Relaxed surfaces of NiPt (Pmma)

Miller indices refer to the conventional cell with roughly a = 4.3 Å, b = 2.7 Å, c = 4.5 Å. A slab's termination, or an adsorbate's site, needn't be the most stable one. Unless it was free, the lattice is the bulk crystal's, which may come from another functional.

A (001) slab (6 Ni and 6 Pt atoms, net moment 8.3 μB), relaxed in r2SCAN:
12
Lattice="2.7321 0 0 0 4.3138 0 0 0 25.9434" pbc="T T F"
Ni 0 1.078 7.191
Pt 1.366 3.235 7.637
Pt 1.366 1.078 9.411
Ni 0 3.235 9.889
Ni 0 1.078 11.595
Pt 1.366 3.235 12.091
Pt 1.366 1.078 13.852
Ni 0 3.235 14.348
Ni 0 1.078 16.054
Pt 1.366 3.235 16.533
Pt 1.366 1.078 18.306
Ni 0 3.235 18.752

A (101) slab (8 Ni and 8 Pt atoms, net moment 10.9 μB), relaxed in r2SCAN:
16
Lattice="2.7321 0 0 0 6.2105 0 0 0 26.2486" pbc="T T F"
Ni 0 6.166 7.322
Pt 1.366 1.833 8.263
Pt 1.366 4.473 8.608
Ni 0 0.245 9.778
Ni 0 2.954 10.217
Pt 1.366 4.882 11.39
Pt 1.366 1.388 11.742
Ni 0 3.252 12.918
Ni 0 5.955 13.331
Pt 1.366 1.608 14.507
Pt 1.366 4.325 14.859
Ni 0 0.042 16.032
Ni 0 2.751 16.47
Pt 1.366 4.733 17.641
Pt 1.366 1.163 17.986
Ni 0 3.041 18.927

A (201) slab (12 Ni and 12 Pt atoms, net moment 16.4 μB), relaxed in r2SCAN:
24
Lattice="2.7321 0 0 0 9.9224 0 0 0 26.6048" pbc="T T F"
Ni 0 1.311 7.346
Pt 1.366 9.251 8.129
Pt 1.366 2.818 8.831
Ni 0 7.266 9.107
Ni 0 0.783 9.804
Pt 1.366 5.272 9.922
Pt 1.366 8.662 10.814
Ni 0 3.272 11.002
Ni 0 6.618 11.676
Pt 1.366 1.255 11.95
Pt 1.366 4.652 12.746
Ni 0 9.137 12.958
Ni 0 2.661 13.647
Pt 1.366 7.146 13.859
Pt 1.366 0.62 14.655
Ni 0 5.18 14.929
Ni 0 8.526 15.603
Pt 1.366 3.136 15.791
Pt 1.366 6.526 16.683
Ni 0 1.093 16.801
Ni 0 4.531 17.497
Pt 1.366 8.98 17.773
Pt 1.366 2.547 18.475
Ni 0 0.564 19.259

A (100) slab (18 Ni and 18 Pt atoms, net moment 25.4 μB), relaxed in r2SCAN:
36
Lattice="4.4678 0 0 0 8.1963 0 0 0 25.0046" pbc="T T F"
Pt 1.992 1.365 7.119
Ni 4.267 2.731 7.12
Pt 1.992 4.097 7.119
Ni 4.267 5.463 7.12
Pt 1.992 6.829 7.119
Ni 4.267 8.195 7.12
Ni 1.434 2.731 9.229
Ni 1.434 5.463 9.229
Ni 1.434 8.195 9.229
Pt 3.665 1.365 9.271
Pt 3.665 4.097 9.271
Pt 3.665 6.829 9.271
Pt 0.87 1.365 11.385
Ni 3.067 2.731 11.411
Pt 0.87 4.097 11.385
Ni 3.067 5.463 11.411
Pt 0.87 6.829 11.385
Ni 3.067 8.195 11.411
Pt 3.592 1.365 13.581
Ni 1.395 2.731 13.555
Pt 3.592 4.097 13.581
Ni 1.395 5.463 13.555
Pt 3.592 6.829 13.581
Ni 1.395 8.195 13.555
Pt 0.797 1.365 15.695
Ni 3.028 2.731 15.737
Pt 0.797 4.097 15.695
Ni 3.028 5.463 15.737
Pt 0.797 6.829 15.695
Ni 3.028 8.195 15.737
Pt 2.47 1.365 17.848
Ni 0.195 2.731 17.846
Pt 2.47 4.097 17.848
Ni 0.195 5.463 17.846
Pt 2.47 6.829 17.848
Ni 0.195 8.195 17.846
